Relaxed structures: amorphous Ga47Zn29In24 oxide

A learned potential made each cell by melting and quenching, and DFT then relaxed it at 0 K.

A cell of the glass, with its volume free (Ga20In10O57Zn12), relaxed in r2SCAN+rVV10:
99
Lattice="10.6897 0 0 0 10.6897 0 0 0 10.6897" pbc="T T T"
O 6.562 3.175 0.128
O 2.16 7.951 0.185
Ga 8.845 7.479 0.296
O 9.282 5.546 0.392
Zn 3.694 9.996 0.503
In 7.121 5.085 0.596
O 8.305 9.284 0.576
Ga 10.162 0.911 0.854
O 0.13 2.625 1.008
O 5.664 0.351 1.063
Zn 7.205 1.599 1.085
O 1.369 5.103 1.426
In 3.276 6.597 1.362
In 6.39 9.079 1.418
O 7.275 7.09 1.459
In 0.977 9.005 1.54
O 3.489 2.865 1.562
O 4.454 8.459 1.66
O 10.075 7.661 1.818
O 4.912 5.48 2.069
O 2.571 10.28 2.066
Zn 10.256 5.697 2.155
Zn 4.55 1.252 2.4
In 1.532 3.165 2.375
O 10.364 10.534 2.413
O 7.593 4.63 2.592
O 8.096 1.725 2.879
O 2.196 7.509 2.992
Zn 8.676 8.068 3.033
Zn 6.386 6.131 3.241
Ga 4.404 4.177 3.254
Ga 3.417 9.095 3.443
O 7.313 9.403 3.461
O 5.445 2.686 3.551
Ga 7.269 3.194 3.671
O 2.648 4.19 3.945
O 4.484 10.661 3.879
Ga 0.599 0.091 4.01
Ga 8.099 0.302 4.014
O 1.214 1.818 3.978
O 10.43 5.456 4.04
Zn 1.584 6.087 4.254
O 7.789 6.969 4.381
O 4.59 7.855 4.498
O 1.905 9.676 4.693
O 5.142 5.165 4.755
Ga 8.892 5.618 5.043
O 9.642 10.488 4.976
O 7.789 4.067 5.235
In 2.511 2.58 5.348
In 6.406 8.47 5.339
O 6.903 0.819 5.366
Ga 5.051 0.507 5.529
Ga 4.294 6.493 5.817
O 2.42 6.529 6.017
O 10.431 7.845 6.104
Zn 1.632 8.378 6.055
Zn 6.067 4.517 6.335
O 4.007 1.748 6.414
Ga 9.474 9.345 6.455
O 9.377 2.314 6.611
O 1.232 3.621 6.552
O 5.015 9.673 6.588
O 6.013 6.795 6.805
O 7.781 8.788 6.847
O 8.936 5.671 6.92
Zn 7.829 1.283 6.97
Ga 8.657 3.904 7.362
O 4.262 5.016 7.363
Ga 0.22 2.48 7.646
O 6.895 3.496 7.737
In 2.252 4.897 7.765
Zn 10.215 6.859 7.799
O 1.416 1.13 7.901
O 1.459 8.913 7.969
O 9.629 10.415 7.989
Ga 7.284 7.41 8.193
Zn 3.339 1.293 8.295
Ga 4.844 9.295 8.372
O 6.725 0.845 8.467
O 3.933 7.584 8.506
O 9.921 3.626 8.742
Ga 0.666 10.362 8.741
Ga 4.891 5.997 8.85
O 1.043 6.204 8.823
Ga 2.178 7.692 9.108
O 8.959 7.666 9.106
Ga 6.22 2.484 9.151
O 4.401 2.565 9.243
O 6.382 8.777 9.241
O 3.674 10.338 9.318
O 1.945 3.563 9.444
O 6.645 5.968 9.357
In 8.042 10.187 9.418
O 3.844 5.393 10.276
In 0.244 4.39 10.369
Ga 3.507 3.554 10.497
O 0.496 10.359 10.543
O 8.652 1.179 10.568

A cell of the glass, with its volume free (Ga20In10O58Zn13), relaxed in r2SCAN+rVV10:
101
Lattice="10.745 0 0 0 10.745 0 0 0 10.745" pbc="T T T"
In 5.298 4.679 0.057
O 3.457 5.746 0.11
O 5.98 6.905 0.178
Ga 7.499 7.977 0.164
O 9.909 1.612 0.378
Ga 1.778 4.967 0.672
O 2.403 0.542 0.809
O 8.906 6.941 0.853
Zn 0.018 7.815 0.855
Ga 8.841 3.112 0.988
Zn 0.352 0.186 1.144
Zn 7.084 0.591 1.075
O 6.864 3.883 1.083
O 5.057 0.76 1.294
O 7.168 9.393 1.369
Ga 3.813 10.14 1.442
Ga 3.328 2.142 1.566
O 1.16 6.418 1.588
O 2.202 3.674 1.932
O 9.73 4.324 1.983
O 7.921 1.991 2.251
O 0.696 9.03 2.33
O 0.093 1.066 2.888
O 4.602 3.292 2.942
Ga 6.548 3.521 2.886
In 8.839 5.857 2.93
In 2.346 7.547 2.853
O 3.743 9.079 2.92
O 3.163 1.207 3.249
Ga 7.42 9.078 3.16
O 3.832 6.114 3.309
Ga 3.139 4.427 3.361
Ga 9.154 1.265 3.466
O 8.845 7.94 3.492
O 6.897 5.232 3.595
Ga 10.489 8.642 3.874
O 7.908 10.665 3.892
Ga 4.599 1.76 4.278
O 6.113 8.483 4.297
In 1.492 0.614 4.353
O 6.392 2.422 4.461
O 1.096 7.497 4.577
In 5.506 6.439 4.683
Ga 4.324 9.33 4.697
O 9.691 5.654 4.843
O 2.164 4.296 4.912
O 5.321 0.168 5.138
O 0.01 10 5.054
O 8.979 1.762 5.25
Zn 0.795 5.634 5.366
Ga 7.238 0.88 5.47
O 2.767 10.112 5.482
O 4.041 7.766 5.733
O 0.861 1.851 5.988
O 3.882 2.165 5.985
Zn 6.069 3.481 6.119
Ga 2.253 3.017 6.281
O 5.093 5.093 6.308
O 6.928 6.915 6.346
Zn 6.934 8.797 6.259
Zn 9.692 3.134 6.379
In 1.609 8.557 6.418
In 10.046 0.305 6.743
In 8.774 5.878 6.675
O 8.029 10.313 6.678
O 7.838 3.996 6.796
Ga 4.756 0.714 7.051
O 6.382 1.718 7.071
Zn 3.472 5.72 7.088
O 1.709 6.48 7.063
O 10.507 4.667 7.181
O 10.596 9.177 7.503
Zn 4.312 8.464 7.594
O 5.646 9.792 7.586
O 2.524 4.055 7.785
Ga 6.232 5.839 7.919
O 9.434 1.845 8.053
O 2.586 8.92 8.204
Ga 0.942 5.374 8.413
O 4.657 6.774 8.508
In 7.541 2.837 8.6
O 7.946 6.25 8.609
Zn 7.312 10.37 8.586
O 3.856 0.957 8.666
O 5.934 4.217 8.887
O 1.26 1.481 9.033
Ga 10.089 8.531 9.11
Zn 2.749 2.734 9.187
O 10.679 6.741 9.384
O 8.285 8.93 9.501
In 2.186 10.386 9.53
Ga 10.495 2.397 9.559
O 6.991 1.109 9.861
O 8.995 3.721 9.915
O 0.999 4.191 9.931
Zn 5.089 1.356 10.086
Zn 9.113 5.655 10.056
Ga 4.273 7.339 10.301
O 0.35 9.444 10.42
O 3.999 2.918 10.706
O 3.649 8.986 10.743

A cell of the glass, with its volume free (Ga20In10O57Zn12), relaxed in r2SCAN+rVV10:
99
Lattice="10.9012 0 0 0 10.9012 0 0 0 10.9012" pbc="T T T"
O 2.518 7.376 0.003
Zn 9.783 2.49 0.09
Zn 10.681 10.756 0.37
In 1.163 5.698 0.55
Ga 2.5 9.357 0.499
O 5.544 3.34 0.705
O 5.101 6.031 0.746
O 3.062 0.251 0.761
O 9.132 9.561 0.791
Ga 6.729 6.818 1.103
Ga 3.903 4.141 1.24
O 10.892 4.118 1.237
O 8.621 6.645 1.212
O 10.676 1.428 1.443
O 0.916 9.53 1.415
Ga 3.734 6.987 1.554
Ga 9.731 8.123 1.723
O 5.555 0.57 1.826
O 8.286 2.799 1.832
Ga 6.52 2.239 1.852
O 0.286 7.026 1.966
O 3.638 8.766 2.026
O 3.029 2.734 2.148
In 9.09 4.768 2.147
O 2.846 5.491 2.1
Ga 3.77 1.073 2.279
Zn 1.056 2.744 2.299
O 6.444 8.02 2.459
Zn 5.494 9.642 2.66
O 7.143 5.298 3.049
Zn 9.495 1.749 3.058
In 1.769 9.552 3.304
O 5.95 2.472 3.602
O 9.25 8.198 3.584
O 3.128 0.166 3.81
O 8.308 0.435 3.854
O 10.055 5.176 3.93
Zn 7.421 7.113 3.852
O 0.231 2.334 4.046
In 0.161 6.88 4.143
Ga 6.694 4.018 4.315
O 1.892 7.86 4.439
Ga 9.244 9.873 4.429
O 0.129 10.356 4.352
O 5.948 9.885 4.598
O 8.322 3.285 4.895
In 6.62 0.959 4.984
Ga 0.43 1.056 5.309
Zn 9.213 5.142 5.624
O 4.667 7.156 5.575
Ga 3.404 0.251 5.704
O 7.617 6.474 5.712
O 5.619 4.27 5.759
O 4.807 1.331 5.991
Ga 5.36 8.829 5.954
Zn 2.83 7.699 6.077
O 8.667 9.514 6.13
O 10.255 6.905 6.21
O 1.808 0.709 6.475
Ga 8.865 2.585 6.516
O 9.986 1.148 6.601
O 3.739 9.529 6.553
Ga 8.473 7.789 6.732
In 5.789 5.991 6.866
O 7.259 1.773 6.98
In 5.059 2.92 7.296
O 9.381 4.179 7.29
O 6.522 8.21 7.362
O 0.618 9.255 7.52
O 2.003 6.947 7.672
O 3.369 4.022 7.831
Ga 0.179 7.411 7.845
In 9.673 10.285 7.904
Ga 1.589 10.69 8.326
O 9.269 7.939 8.42
O 5.973 4.629 8.52
Ga 7.255 1.209 8.786
O 4.546 7.039 8.774
O 2.748 1.178 8.855
O 7.868 10.416 8.919
In 2.024 3.075 9.019
Ga 9.941 4.529 9.003
O 5.518 1.762 9.063
Ga 2.86 7.713 9.073
Ga 5.884 8.29 9.113
Zn 4.243 5.11 9.323
O 0.067 0.142 9.396
O 0.074 3.11 9.462
O 0.031 6.132 9.459
O 2.739 9.523 9.482
In 4.29 0.426 9.999
O 8.125 2.257 9.978
Zn 8.873 6.812 9.986
Zn 6.902 3.817 10.087
O 8.532 4.904 10.131
O 5.561 9.72 10.223
O 7.105 7.643 10.322
O 2.85 4.402 10.541
Zn 7.549 9.67 10.699

A cell of the glass, with its volume free (Ga19In11O57Zn12), relaxed in r2SCAN+rVV10:
99
Lattice="10.8324 0 0 0 10.8324 0 0 0 10.8324" pbc="T T T"
Ga 4.807 1.818 0.067
O 7.817 5.624 0.171
O 6.363 8.573 0.196
Zn 9.497 6.609 0.388
O 9.103 2.685 0.535
O 8.335 0.13 0.623
Zn 9.634 9.434 0.605
O 6.244 2.867 0.651
O 5.199 0.127 0.777
O 4.962 5.865 0.785
Ga 4.531 9.182 0.91
O 0.055 0.124 0.995
Zn 0.147 3.453 0.962
O 10.63 5.306 1.084
Zn 6.859 10.124 1.419
O 3.722 2.29 1.493
In 6.667 6.858 1.484
O 8.702 7.996 1.59
In 3.763 4.435 1.678
O 1.315 7.808 1.79
O 3.007 9.97 1.883
Ga 9.288 1.214 2.008
O 1.796 3.953 2.39
O 4.973 8.062 2.393
Ga 3.651 0.746 2.552
Zn 6.161 2.607 2.613
In 0.89 5.917 2.671
Zn 0.777 10.446 2.824
O 10.49 2.478 2.895
In 2.902 8.207 3.165
Zn 8.81 9.05 3.215
O 7.908 1.911 3.26
O 2.93 6.101 3.305
O 6.958 9.731 3.301
O 9.742 10.689 3.277
O 5.219 4.18 3.411
O 7.25 6.454 3.522
O 5.094 1.209 3.616
O 2.072 0.93 3.65
Ga 1.431 2.717 3.709
Zn 6.903 0.531 4.301
Ga 9.398 2.779 4.424
In 5.739 8.299 4.368
O 1.14 8.965 4.391
Ga 6.496 4.975 4.527
O 10.744 6.156 4.549
O 8.35 4.323 4.579
O 3.913 9.301 4.642
Ga 8.824 6.152 4.655
O 9.068 8.053 4.819
In 3.701 5.089 4.955
O 2.953 3.105 5.081
O 0.394 3.359 5.236
O 5.313 6.403 5.319
Zn 4.461 1.869 5.37
Ga 10.814 8.064 5.486
In 2.32 10.253 5.597
O 9.009 1.856 6.004
O 6.729 9.231 6
O 6.154 1.187 6.083
O 6.054 4.105 6.243
Zn 0.751 5.072 6.167
O 0.723 0.72 6.25
O 2.472 5.932 6.335
O 7.978 6.381 6.398
Ga 1.723 2.283 6.466
Ga 8.166 8.244 6.577
O 3.272 0.973 6.716
O 9.819 9.4 6.802
Ga 9.877 0.461 7.046
In 7.378 2.699 7.003
Zn 6.177 5.913 7.138
O 0.242 7.113 7.105
Ga 6.464 10.577 7.219
O 2.552 9.02 7.318
Ga 2.133 7.252 7.552
O 1.651 3.496 7.799
O 7.959 0.525 7.936
Zn 9.999 8.277 8.43
O 7.936 8.319 8.455
O 5.415 9.879 8.54
In 3.452 10.582 8.507
O 5.388 6.692 8.698
O 10.36 0.74 8.893
O 7.688 3.119 9.017
Ga 6.248 8.284 9.216
O 3.848 1.752 9.341
O 2.235 6.633 9.263
Ga 2.507 3.193 9.383
In 8.567 1.321 9.767
O 1.969 10.217 9.867
Ga 4.031 6.25 9.99
O 10.445 8.123 10.225
Ga 0.812 0.724 10.256
O 3.427 4.445 10.309
O 3.784 8.196 10.429
O 1.243 2.47 10.538
In 1.694 8.231 10.616
Ga 7.669 3.848 10.764
